Relaxed structures from a DFT study of MgCp2 adsorbed on Ge(100)-(2×1), with one Cl on each dimer atom

They can include metastable forms and reference structures, such as a clean host or a free molecule. Learned potentials proposed many of the starting structures, and made any amorphous part.

A slab (C10Cl8Ge56H26Mg), relaxed in r2SCAN+rVV10 with the first 32 atoms held:
101
Lattice="11.3135 0 0 0 11.3135 0 0 0 32" pbc="T T F"
H 3.676 0.848 5.005
H 9.331 0.846 5
H 4.809 1.98 5.005
H 10.467 1.982 5
H 0.846 3.675 5
H 6.505 3.676 5.005
H 1.982 4.811 5
H 7.637 4.809 5.005
H 3.675 6.503 5
H 9.333 6.505 5.005
H 4.811 7.639 5
H 10.465 7.637 5.005
H 0.848 9.333 5.005
H 6.503 9.331 5
H 1.98 10.465 5.005
H 7.639 10.467 5
Ge 2.828 0 5.937
Ge 8.485 0 5.937
Ge 0 2.828 5.937
Ge 5.657 2.828 5.937
Ge 2.828 5.657 5.937
Ge 8.485 5.657 5.937
Ge 0 8.485 5.937
Ge 5.657 8.485 5.937
Ge 1.414 1.414 7.351
Ge 7.071 1.414 7.351
Ge 4.243 4.243 7.351
Ge 9.899 4.243 7.351
Ge 1.414 7.071 7.351
Ge 7.071 7.071 7.351
Ge 4.243 9.899 7.351
Ge 9.899 9.899 7.351
Ge 11.294 0.019 8.758
Ge 2.809 2.848 8.757
Ge 8.504 2.809 8.758
Ge 0.019 5.638 8.757
Ge 5.638 5.676 8.758
Ge 2.847 8.466 8.758
Ge 8.465 8.504 8.757
Ge 5.676 11.294 8.757
Ge 4.242 1.415 10.092
Ge 7.071 4.242 10.094
Ge 9.899 7.071 10.093
Ge 1.414 9.9 10.094
Ge 9.899 1.414 10.243
Ge 1.415 4.243 10.241
Ge 4.242 7.071 10.242
Ge 7.07 9.899 10.242
Ge 2.828 0.002 11.467
Ge 5.657 2.828 11.468
Ge 8.486 5.657 11.468
Ge 11.311 8.486 11.467
Ge 8.484 -0.001 11.695
Ge 0.001 2.83 11.695
Ge 2.828 5.657 11.696
Ge 5.656 8.485 11.697
Ge 1.477 1.355 13.009
Ge 7.007 1.474 13.009
Ge 4.304 4.178 13.009
Ge 9.839 4.306 13.009
Ge 7.135 7.009 13.009
Ge 1.348 7.133 13.008
Ge 9.958 9.836 13.009
Ge 4.18 9.965 13.008
Ge 5.134 0.523 14.265
Ge 3.351 2.306 14.266
Ge 7.967 3.347 14.259
Ge 6.185 5.129 14.255
Ge 10.79 6.179 14.265
Ge 9.007 7.962 14.266
Ge 2.3 9.014 14.251
Ge 0.518 10.795 14.257
Cl 2.84 2.835 16.288
Cl 8.479 2.835 16.284
Cl 5.675 5.638 16.288
Cl 0.004 5.666 16.287
Cl 2.81 8.503 16.283
Cl 8.479 8.473 16.288
Cl 0.008 11.306 16.283
Cl 5.647 11.31 16.287
H 2.836 5.646 17.401
H 5.667 8.477 17.399
C 2.815 5.68 18.48
C 5.633 8.498 18.478
H 1.262 7.227 18.897
H 4.088 10.052 18.898
H 4.332 4.149 19.055
H 7.164 6.979 19.051
C 1.986 6.517 19.27
C 4.799 9.328 19.27
C 3.607 4.892 19.354
C 6.422 7.705 19.351
Mg 4.196 7.119 19.675
C 2.265 6.245 20.634
C 5.073 9.049 20.633
C 3.266 5.241 20.685
C 6.075 8.047 20.683
H 1.788 6.711 21.484
H 4.609 9.526 21.483
H 3.685 4.809 21.582
H 6.509 7.627 21.579

A slab (C10Cl8Ge56H26Mg), relaxed in r2SCAN+rVV10 with the first 32 atoms held:
101
Lattice="11.3135 0 0 0 11.3135 0 0 0 32" pbc="T T F"
H 3.676 0.848 5.005
H 9.331 0.846 5
H 4.809 1.98 5.005
H 10.467 1.982 5
H 0.846 3.675 5
H 6.505 3.676 5.005
H 1.982 4.811 5
H 7.637 4.809 5.005
H 3.675 6.503 5
H 9.333 6.505 5.005
H 4.811 7.639 5
H 10.465 7.637 5.005
H 0.848 9.333 5.005
H 6.503 9.331 5
H 1.98 10.465 5.005
H 7.639 10.467 5
Ge 2.828 0 5.937
Ge 8.485 0 5.937
Ge 0 2.828 5.937
Ge 5.657 2.828 5.937
Ge 2.828 5.657 5.937
Ge 8.485 5.657 5.937
Ge 0 8.485 5.937
Ge 5.657 8.485 5.937
Ge 1.414 1.414 7.351
Ge 7.071 1.414 7.351
Ge 4.243 4.243 7.351
Ge 9.899 4.243 7.351
Ge 1.414 7.071 7.351
Ge 7.071 7.071 7.351
Ge 4.243 9.899 7.351
Ge 9.899 9.899 7.351
Ge 11.294 0.02 8.757
Ge 2.809 2.848 8.757
Ge 8.504 2.81 8.757
Ge 0.018 5.638 8.758
Ge 5.638 5.677 8.758
Ge 2.848 8.466 8.756
Ge 8.466 8.504 8.758
Ge 5.676 11.294 8.757
Ge 4.243 1.415 10.094
Ge 7.072 4.244 10.094
Ge 9.899 7.071 10.095
Ge 1.416 9.901 10.091
Ge 9.899 1.416 10.241
Ge 1.414 4.244 10.242
Ge 4.244 7.074 10.242
Ge 7.07 9.9 10.243
Ge 2.828 0.001 11.468
Ge 5.658 2.829 11.467
Ge 8.485 5.658 11.471
Ge 0.005 8.486 11.464
Ge 8.484 0.003 11.694
Ge -0.001 2.83 11.695
Ge 2.829 5.66 11.694
Ge 5.655 8.489 11.7
Ge 1.476 1.354 13.007
Ge 7.007 1.477 13.01
Ge 4.304 4.182 13.005
Ge 9.838 4.306 13.012
Ge 7.133 7.011 13.013
Ge 1.356 7.138 13.009
Ge 9.966 9.841 13
Ge 4.178 9.967 13.013
Ge 9.018 7.966 14.25
Ge 5.131 0.53 14.266
Ge 3.348 2.312 14.259
Ge 7.963 3.349 14.263
Ge 6.179 5.131 14.259
Ge 10.797 6.181 14.259
Ge 2.305 9.012 14.268
Ge 0.521 10.795 14.261
Cl 5.627 0.015 16.292
Cl 11.305 0.006 16.278
Cl 2.823 2.84 16.277
Cl 8.469 2.844 16.292
Cl 5.661 5.638 16.29
Cl 11.3 5.68 16.289
Cl 2.826 8.511 16.293
Cl 8.522 8.495 16.279
H 5.713 8.465 17.328
H 8.541 5.584 17.69
C 5.721 8.575 18.401
H 7.28 10.14 18.733
C 8.512 5.722 18.76
H 4.152 7.132 19.059
H 10.072 7.279 19.102
C 6.548 9.458 19.143
C 4.898 7.871 19.315
H 6.943 4.273 19.403
C 9.32 6.617 19.506
C 7.667 5.031 19.665
Mg 7.108 7.282 19.748
C 6.233 9.3 20.517
C 5.214 8.32 20.623
C 8.975 6.478 20.875
C 7.954 5.498 20.974
H 6.683 9.84 21.336
H 4.753 7.981 21.539
H 9.42 7.016 21.7
H 7.486 5.159 21.886

A slab (C10Cl8Ge56H26Mg), relaxed in r2SCAN+rVV10 with the first 32 atoms held:
101
Lattice="11.3135 0 0 0 11.3135 0 0 0 32" pbc="T T F"
H 3.676 0.848 5.005
H 9.331 0.846 5
H 4.809 1.98 5.005
H 10.467 1.982 5
H 0.846 3.675 5
H 6.505 3.676 5.005
H 1.982 4.811 5
H 7.637 4.809 5.005
H 3.675 6.503 5
H 9.333 6.505 5.005
H 4.811 7.639 5
H 10.465 7.637 5.005
H 0.848 9.333 5.005
H 6.503 9.331 5
H 1.98 10.465 5.005
H 7.639 10.467 5
Ge 2.828 0 5.937
Ge 8.485 0 5.937
Ge 0 2.828 5.937
Ge 5.657 2.828 5.937
Ge 2.828 5.657 5.937
Ge 8.485 5.657 5.937
Ge 0 8.485 5.937
Ge 5.657 8.485 5.937
Ge 1.414 1.414 7.351
Ge 7.071 1.414 7.351
Ge 4.243 4.243 7.351
Ge 9.899 4.243 7.351
Ge 1.414 7.071 7.351
Ge 7.071 7.071 7.351
Ge 4.243 9.899 7.351
Ge 9.899 9.899 7.351
Ge 11.295 0.018 8.755
Ge 2.81 2.847 8.755
Ge 8.505 2.808 8.756
Ge 0.021 5.636 8.757
Ge 5.638 5.676 8.756
Ge 2.849 8.465 8.756
Ge 8.466 8.504 8.755
Ge 5.677 11.293 8.757
Ge 4.242 1.413 10.09
Ge 7.072 4.243 10.09
Ge 9.901 7.072 10.09
Ge 1.415 9.899 10.089
Ge 9.901 1.413 10.24
Ge 1.417 4.241 10.24
Ge 4.245 7.069 10.24
Ge 7.073 9.897 10.241
Ge 2.829 -0.001 11.464
Ge 5.657 2.827 11.461
Ge 8.487 5.658 11.461
Ge 0.002 8.486 11.463
Ge 0.005 2.825 11.692
Ge 2.832 5.655 11.694
Ge 5.66 8.482 11.694
Ge 8.489 11.31 11.692
Ge 1.48 1.349 13.008
Ge 7.008 1.473 12.997
Ge 4.309 4.176 13.007
Ge 9.842 4.307 12.996
Ge 7.139 7.007 13.007
Ge 1.355 7.135 13
Ge 9.966 9.835 13.007
Ge 4.181 9.96 13.001
Ge 7.973 3.343 14.242
Ge 5.14 0.515 14.255
Ge 3.356 2.302 14.261
Ge 6.186 5.13 14.257
Ge 10.801 6.176 14.254
Ge 9.014 7.96 14.261
Ge 2.311 9.004 14.257
Ge 0.527 10.787 14.261
Cl 8.528 2.791 16.249
Cl 2.843 2.819 16.284
Cl 0.028 5.65 16.265
Cl 5.662 5.656 16.279
Cl 2.837 8.479 16.274
Cl 8.495 8.479 16.282
Cl 0.014 11.301 16.284
Cl 5.667 11.299 16.269
H 8.544 5.652 17.524
H 5.666 2.794 17.559
C 5.764 2.745 18.632
C 8.597 5.581 18.598
H 7.341 1.192 18.919
H 10.164 4.026 18.919
H 4.258 4.232 19.333
C 9.45 4.722 19.335
H 7.097 7.089 19.268
C 6.649 1.901 19.35
C 7.832 6.339 19.52
C 5.021 3.505 19.569
Mg 7.259 4.1 19.781
C 6.45 2.138 20.735
C 9.213 4.95 20.715
C 8.214 5.948 20.829
C 5.445 3.129 20.87
H 6.967 1.643 21.544
H 9.715 4.457 21.535
H 5.062 3.522 21.801
H 7.819 6.349 21.751

A slab (C10Cl8Ge56H26Mg), relaxed in r2SCAN+rVV10 with the first 32 atoms held:
101
Lattice="11.3135 0 0 0 11.3135 0 0 0 32" pbc="T T F"
H 3.676 0.848 5.005
H 9.331 0.846 5
H 4.809 1.98 5.005
H 10.467 1.982 5
H 0.846 3.675 5
H 6.505 3.676 5.005
H 1.982 4.811 5
H 7.637 4.809 5.005
H 3.675 6.503 5
H 9.333 6.505 5.005
H 4.811 7.639 5
H 10.465 7.637 5.005
H 0.848 9.333 5.005
H 6.503 9.331 5
H 1.98 10.465 5.005
H 7.639 10.467 5
Ge 2.828 0 5.937
Ge 8.485 0 5.937
Ge 0 2.828 5.937
Ge 5.657 2.828 5.937
Ge 2.828 5.657 5.937
Ge 8.485 5.657 5.937
Ge 0 8.485 5.937
Ge 5.657 8.485 5.937
Ge 1.414 1.414 7.351
Ge 7.071 1.414 7.351
Ge 4.243 4.243 7.351
Ge 9.899 4.243 7.351
Ge 1.414 7.071 7.351
Ge 7.071 7.071 7.351
Ge 4.243 9.899 7.351
Ge 9.899 9.899 7.351
Ge 11.294 0.021 8.754
Ge 2.808 2.849 8.755
Ge 8.503 2.814 8.766
Ge 0.012 5.64 8.757
Ge 5.638 5.676 8.757
Ge 2.856 8.462 8.759
Ge 8.464 8.504 8.758
Ge 5.681 11.286 8.753
Ge 4.246 1.408 10.077
Ge 7.07 4.256 10.106
Ge 9.887 7.066 10.099
Ge 1.417 9.899 10.08
Ge 9.901 1.411 10.245
Ge 1.409 4.246 10.236
Ge 7.071 9.894 10.247
Ge 4.254 7.068 10.252
Ge 0.006 8.482 11.445
Ge 2.83 0.001 11.45
Ge 5.657 2.816 11.452
Ge 8.466 5.678 11.503
Ge 11.309 2.838 11.693
Ge 2.824 5.655 11.691
Ge 5.675 8.473 11.72
Ge 8.495 11.298 11.698
Ge 1.489 1.364 12.987
Ge 7.018 1.475 12.995
Ge 4.304 4.167 12.984
Ge 9.829 4.314 13.01
Ge 1.34 7.135 12.992
Ge 9.969 9.797 12.996
Ge 4.176 9.957 12.992
Ge 7.169 7.046 13.102
Ge 5.141 0.513 14.229
Ge 6.16 5.115 14.25
Ge 2.289 9.019 14.237
Ge 0.514 10.814 14.221
Ge 3.362 2.294 14.262
Ge 7.961 3.346 14.269
Ge 10.802 6.168 14.271
Ge 9.043 8.006 14.406
Cl 0.288 5.383 16.12
H 8.608 9.841 16.094
Cl 11.276 0.081 16.222
Cl 5.715 11.293 16.245
Cl 2.857 2.694 16.312
Cl 8.443 2.817 16.295
Cl 5.409 5.426 16.257
Cl 2.791 8.508 16.278
C 8.7 8.767 16.255
H 6.527 8.102 16.423
C 7.537 8.043 16.81
H 10.851 8.696 16.976
C 9.848 8.307 17.067
C 7.995 7.18 17.771
C 9.42 7.355 17.933
H 7.398 6.443 18.289
H 4.594 7.376 18.434
H 10.034 6.811 18.635
H 3.944 9.982 18.611
Cl 8.392 10.937 18.688
Mg 6.879 9.315 19.018
C 4.919 8.062 19.203
C 4.576 9.436 19.296
C 5.742 7.742 20.312
H 6.142 6.767 20.549
C 5.179 9.96 20.467
H 5.113 10.982 20.81
C 5.902 8.918 21.092
H 6.466 8.998 22.01

A slab (C10Cl8Ge56H26Mg), relaxed in r2SCAN+rVV10 with the first 32 atoms held:
101
Lattice="11.3135 0 0 0 11.3135 0 0 0 32" pbc="T T F"
H 3.676 0.848 5.005
H 9.331 0.846 5
H 4.809 1.98 5.005
H 10.467 1.982 5
H 0.846 3.675 5
H 6.505 3.676 5.005
H 1.982 4.811 5
H 7.637 4.809 5.005
H 3.675 6.503 5
H 9.333 6.505 5.005
H 4.811 7.639 5
H 10.465 7.637 5.005
H 0.848 9.333 5.005
H 6.503 9.331 5
H 1.98 10.465 5.005
H 7.639 10.467 5
Ge 2.828 0 5.937
Ge 8.485 0 5.937
Ge 0 2.828 5.937
Ge 5.657 2.828 5.937
Ge 2.828 5.657 5.937
Ge 8.485 5.657 5.937
Ge 0 8.485 5.937
Ge 5.657 8.485 5.937
Ge 1.414 1.414 7.351
Ge 7.071 1.414 7.351
Ge 4.243 4.243 7.351
Ge 9.899 4.243 7.351
Ge 1.414 7.071 7.351
Ge 7.071 7.071 7.351
Ge 4.243 9.899 7.351
Ge 9.899 9.899 7.351
Ge 11.288 0.02 8.757
Ge 2.812 2.841 8.759
Ge 8.509 2.806 8.754
Ge 0.016 5.632 8.757
Ge 5.642 5.675 8.754
Ge 2.843 8.479 8.755
Ge 8.465 8.505 8.759
Ge 5.676 11.297 8.762
Ge 4.247 1.418 10.107
Ge 7.074 4.233 10.086
Ge 9.903 7.072 10.092
Ge 1.403 9.906 10.099
Ge 9.876 1.392 10.249
Ge 1.397 4.22 10.239
Ge 4.253 7.089 10.221
Ge 7.092 9.922 10.248
Ge 2.808 0.016 11.478
Ge 5.708 2.796 11.478
Ge 8.482 5.654 11.46
Ge 11.292 8.5 11.471
Ge 2.827 5.664 11.629
Ge 11.293 2.786 11.704
Ge 5.671 8.51 11.679
Ge 8.497 11.303 11.762
Ge 4.307 4.203 12.902
Ge 1.361 7.116 12.939
Ge 9.822 4.279 13.005
Ge 7.155 7.044 12.992
Ge 4.176 9.968 12.988
Ge 1.441 1.324 13.064
Ge 7.002 1.433 13.133
Ge 10.008 9.844 13.094
Ge 3.328 2.392 14.181
Ge 7.873 3.431 14.247
Ge 6.112 5.212 14.201
Ge 10.831 6.139 14.201
Ge 2.337 8.945 14.219
Ge 5.015 0.556 14.28
Ge 9.059 7.91 14.28
Ge 0.592 10.74 14.378
Cl 8.224 11.198 15.289
H 10.278 1.689 15.584
Cl 3.063 3.178 16.179
Cl 0.083 5.59 16.219
Cl 5.627 5.761 16.226
Cl 2.942 8.209 16.166
C 10.923 1.231 16.32
C 0.061 11.124 16.278
Cl 5.045 0.077 16.389
Cl 8.661 8.057 16.404
H 10.604 10.354 16.413
Cl 8.188 3.255 16.465
C 0.373 1.895 17.233
C 1.133 11.061 17.292
Mg 8.711 0.91 17.361
H 0.317 2.955 17.44
H 1.644 10.152 17.568
C 1.294 0.972 17.85
H 6.977 10.049 18.517
H 1.995 1.228 18.631
C 7.609 10.849 18.873
H 6.207 1.263 19.009
C 7.206 0.869 19.123
H 9.6 9.857 19.07
C 8.999 10.752 19.145
C 9.449 0.712 19.577
C 8.345 1.598 19.559
H 10.457 0.957 19.877
H 8.358 2.638 19.851
